Relaxed surfaces of TaSeO3F3 (R-3)

Miller indices refer to the conventional cell with roughly a = 5.1 Å, c = 63.4 Å. A slab's termination, or an adsorbate's site, needn't be the most stable one. Unless it was free, the lattice is the bulk crystal's, which may come from another functional.

A (0001) slab (12 F, 12 O, 4 Se and 4 Ta atoms), relaxed in r2SCAN+rVV10:
32
Lattice="5.0033 0 0 -2.5016 4.333 0 0 0 34.0351" pbc="T T F"
F 3.426 0.056 7.419
F 0.837 1.338 7.419
F 3.242 2.939 7.419
Ta 0 0 8.38
O -0.589 1.465 9.689
O 1.528 3.09 9.689
O -0.938 4.111 9.689
Se 0 2.889 10.396
F 3.424 0.097 12.987
F 0.874 1.319 12.987
F 3.207 2.917 12.987
Ta 0 0 13.941
O -0.59 1.469 15.243
O 1.524 3.088 15.243
O -0.934 4.109 15.243
Se 0 2.889 15.962
Se 2.502 1.444 18.073
O 3.436 0.224 18.792
O 0.978 1.245 18.792
O 3.091 2.864 18.792
Ta 0 0 20.095
F -0.706 1.416 21.048
F 1.628 3.014 21.048
F -0.923 4.236 21.048
Se 2.502 1.444 23.639
O 3.44 0.222 24.346
O 0.974 1.243 24.346
O 3.091 2.868 24.346
Ta 0 0 25.655
F -0.74 1.394 26.616
F 1.665 2.995 26.616
F -0.925 4.277 26.616

A (0001) slab (12 F, 12 O, 4 Se and 4 Ta atoms), relaxed in r2SCAN+rVV10:
32
Lattice="5.0033 0 0 -2.5016 4.333 0 0 0 34.3467" pbc="T T F"
Se 0 0 7.441
O 0.587 1.419 8.154
O -1.566 3.115 8.154
O 0.98 4.132 8.154
Ta 0 2.889 9.458
F -0.873 1.57 10.413
F 1.578 2.791 10.413
F -0.705 4.304 10.413
Se 0 0 13.006
O 0.59 1.425 13.712
O -1.563 3.11 13.712
O 0.973 4.132 13.712
Ta 0 2.889 15.021
F -0.841 1.544 15.97
F 1.585 2.833 15.97
F -0.745 4.289 15.97
F 3.246 0.044 18.377
F 0.916 1.5 18.377
F 3.342 2.789 18.377
Ta 2.502 1.444 19.326
O 1.529 0.201 20.635
O 4.064 1.223 20.635
O 1.912 2.908 20.635
Se 0 0 21.341
F 3.207 0.029 23.934
F 0.923 1.542 23.934
F 3.375 2.762 23.934
Ta 2.502 1.444 24.888
O 1.522 0.201 26.192
O 4.068 1.218 26.192
O 1.915 2.914 26.192
Se 0 0 26.905
